Relaxed structures from a DFT study of Cl substituting for Si at the coincidence interface of B20 CoSi(001) with N-terminated TiN(111)

They can include metastable forms and reference structures, such as a clean host or a free molecule. Learned potentials proposed many of the starting structures, and made any amorphous part.

A slab (Co72N60Si72Ti45, net moment 1.9 μB), relaxed in r2SCAN with the first 54 atoms held:
249
Lattice="8.7644 0 0 -4.3822 13.1466 0 0 0 33.54" pbc="T T F"
Ti 0.09 1.75 12.358
Ti 4.493 4.379 12.439
Ti 5.977 6.956 12.363
Ti 0.124 12.297 12.391
Ti 3.074 1.722 12.526
Ti 6.015 1.684 12.485
Ti -1.369 4.309 12.524
Ti 1.597 4.384 12.499
Ti 3.064 6.923 12.493
Ti 0.034 7.047 12.517
Ti 1.582 9.596 12.526
Ti 4.477 9.56 12.533
Ti -2.784 12.291 12.535
Ti -1.312 9.662 12.608
Ti 3.059 12.15 12.653
N 1.532 2.603 13.435
N 5.948 5.239 13.408
N 1.576 13.132 13.424
N 3.077 0.031 13.474
N 4.574 2.638 13.506
N 7.462 2.602 13.509
N 3.011 5.203 13.504
N 0.084 5.272 13.478
N 4.559 7.703 13.53
N 0.142 0.105 13.58
N -1.406 7.953 13.558
N 3.033 10.432 13.644
N 0.186 10.664 13.57
N 1.567 7.877 13.677
N -2.846 10.471 13.704
Co 2.188 0.262 15.104
Si 5.294 2.733 15.118
Si 1.304 2.799 15.143
Si 5.327 7.133 15.095
Co -2.133 9.058 15.113
Co 2.132 9.245 15.105
Si 0.887 11.247 15.142
Co 6.234 0.248 15.21
Si -0.209 4.94 15.222
Co 2.172 4.979 15.244
Co 6.237 5.01 15.233
Si 1.281 7.085 15.272
Si -3.098 11.272 15.275
Si 8.546 0.301 15.36
Co 7.627 2.656 15.5
Co 3.392 11.308 16.004
Si 4.17 0.264 16.083
Si 4.188 4.735 16.123
Si -0.113 9.065 16.114
Si 4.215 9.076 16.132
Co -0.956 6.961 16.166
Co 3.294 2.582 16.253
Co 3.347 6.999 16.317
Co -1.056 11.274 16.318
Ti 5.969 3.575 5.749
N 4.51 2.67 6.376
N 7.43 2.669 6.373
N 5.967 5.294 6.393
N 0.108 0.046 6.543
N 5.967 0.027 6.534
N 3.061 0.051 6.54
N 1.587 2.701 6.531
N 0.127 5.299 6.52
N 3.042 5.297 6.519
N -1.337 7.899 6.541
N 1.584 7.915 6.548
N 4.501 7.898 6.546
N -2.8 10.547 6.556
N 0.124 10.543 6.552
N 3.045 10.54 6.56
Ti 1.582 0.969 7.294
Ti 4.526 0.97 7.271
Ti 7.412 0.972 7.272
Ti 0.095 3.598 7.283
Ti 3.084 3.599 7.288
Ti -1.348 6.179 7.293
Ti 1.583 6.218 7.338
Ti 4.517 6.174 7.292
Ti -2.803 8.819 7.321
Ti 0.12 8.82 7.325
Ti 3.047 8.821 7.339
Ti 1.585 11.445 7.333
Ti -1.337 11.462 7.314
Ti 4.503 11.46 7.333
N 0.108 1.769 8.787
N 3.058 1.766 8.791
N 1.583 4.382 8.813
N 0.122 7.015 8.83
N 3.03 7.012 8.831
N 5.968 6.988 8.793
N -1.338 9.632 8.849
N 4.507 9.632 8.848
N 0.124 12.244 8.84
N 3.049 12.244 8.843
N -2.801 12.262 8.844
N 5.965 1.676 8.864
N -1.29 4.405 8.853
N 4.449 4.408 8.857
N 1.578 9.631 8.859
Ti 7.404 2.698 9.832
Ti 3.029 0.002 9.942
Ti 1.579 2.642 9.932
Ti 4.525 2.658 9.883
Ti 3.029 5.28 9.949
Ti 5.954 5.259 9.879
Ti 0.123 5.294 9.992
Ti -1.334 7.908 9.962
Ti 1.583 7.909 10.018
Ti 4.48 7.893 9.993
Ti -2.805 10.489 10.02
Ti 0.121 10.522 9.978
Ti 3.057 10.493 10.03
Ti -4.269 13.115 9.993
Ti 1.613 13.14 9.953
N 0.105 3.499 11.145
N 5.969 3.496 11.127
N 1.593 0.869 11.181
N 4.502 0.897 11.167
N 7.433 0.859 11.163
N 3.036 3.493 11.172
N -1.33 6.147 11.162
N 1.559 6.139 11.219
N 4.495 6.108 11.164
N -2.799 8.776 11.221
N 0.106 8.78 11.248
N -1.353 11.397 11.214
N 1.607 11.374 11.216
N 3.039 8.728 11.26
N 4.503 11.372 11.271
Co 1.008 1.594 17.075
Co 5.558 1.698 17.279
Si 6.506 3.892 17.303
Si 1.96 3.914 17.409
Co 1.144 6.014 17.409
Si -2.329 8.254 17.446
Co -3.235 10.381 17.394
Co 1.186 10.422 17.412
Si 2.046 12.642 17.381
Si -2.401 12.691 17.405
Co 5.551 6.049 17.46
Si 2.024 8.309 17.489
Si 7.749 1.696 18.059
Si -0.956 6.026 18.232
Si 3.408 1.667 18.256
Co 4.329 3.821 18.327
Si 3.413 6.059 18.331
Si -0.955 10.438 18.341
Si 3.386 10.485 18.255
Co -0.091 12.607 18.333
Co 4.275 12.584 18.308
Co -0.115 3.782 18.351
Co -0.087 8.191 18.352
Co 4.3 8.22 18.368
Co 6.481 0.381 19.541
Co 2.06 0.377 19.566
Si 1.2 2.481 19.609
Si 5.618 2.484 19.591
Co 2.076 4.725 19.586
Co 6.479 4.724 19.556
Co -2.299 9.124 19.611
Co 2.082 9.141 19.622
Si -3.173 11.277 19.647
Si 1.22 11.288 19.648
Si 1.217 6.874 19.664
Si 5.611 6.881 19.668
Si 8.597 0.33 20.43
Si 4.224 0.323 20.451
Co 3.344 2.546 20.479
Co 7.722 2.561 20.488
Si -0.152 4.688 20.462
Si 4.229 4.682 20.465
Co -1.025 6.92 20.52
Co 3.354 6.929 20.529
Si -0.157 9.072 20.487
Si 4.221 9.088 20.483
Co -1.027 11.326 20.523
Co 3.354 11.329 20.509
Co 1.158 1.635 21.777
Co 5.551 1.634 21.764
Si 2.033 3.865 21.833
Si 6.42 3.867 21.84
Co 1.163 6.01 21.8
Co 5.547 6.003 21.789
Si -2.345 8.256 21.848
Co -3.221 10.404 21.793
Co 1.16 10.408 21.793
Si -2.353 12.647 21.832
Si 2.039 12.652 21.826
Si 2.036 8.259 21.85
Si 3.407 1.684 22.636
Si 7.788 1.684 22.639
Co -0.107 3.823 22.706
Co 4.274 3.822 22.7
Si -0.974 6.061 22.656
Si 3.409 6.062 22.657
Co -0.106 8.21 22.715
Co 4.276 8.211 22.713
Si -0.978 10.453 22.658
Si 3.405 10.455 22.653
Co -0.105 12.598 22.698
Co 4.275 12.6 22.699
Co 2.095 0.376 23.975
Co 6.477 0.375 23.977
Si 1.204 2.51 24.048
Si 5.586 2.509 24.045
Co 2.095 4.751 23.981
Co 6.476 4.753 23.982
Co -2.287 9.138 23.988
Co 2.094 9.142 23.986
Si 1.206 6.892 24.057
Si 5.587 6.893 24.055
Si -3.179 11.28 24.052
Si 1.204 11.283 24.052
Si 4.22 0.311 24.861
Si 8.601 0.311 24.862
Co 3.339 2.536 24.869
Co 7.72 2.536 24.871
Si -0.161 4.689 24.866
Si 4.222 4.688 24.865
Co -1.043 6.917 24.879
Co 3.34 6.918 24.878
Si -0.162 9.075 24.871
Si 4.22 9.074 24.869
Co -1.044 11.305 24.876
Co 3.339 11.304 24.875
Co 1.199 1.605 26.149
Co 5.581 1.605 26.149
Co 1.199 5.985 26.155
Co 5.581 5.985 26.155
Co -3.184 10.372 26.155
Co 1.198 10.372 26.154
Si 2.071 3.838 26.415
Si 6.453 3.839 26.415
Si -2.313 8.224 26.417
Si 2.069 8.223 26.418
Si -2.312 12.607 26.417
Si 2.07 12.608 26.415
Si 3.439 1.608 27.034
Si 7.821 1.607 27.034
Co -0.124 3.779 26.99
Co 4.258 3.779 26.989
Si -0.943 5.987 27.04
Si 3.439 5.987 27.039
Co -0.125 8.163 26.994
Co 4.258 8.163 26.993
Si -0.944 10.374 27.039
Si 3.438 10.373 27.038
Co -0.124 12.548 26.989
Co 4.258 12.547 26.989
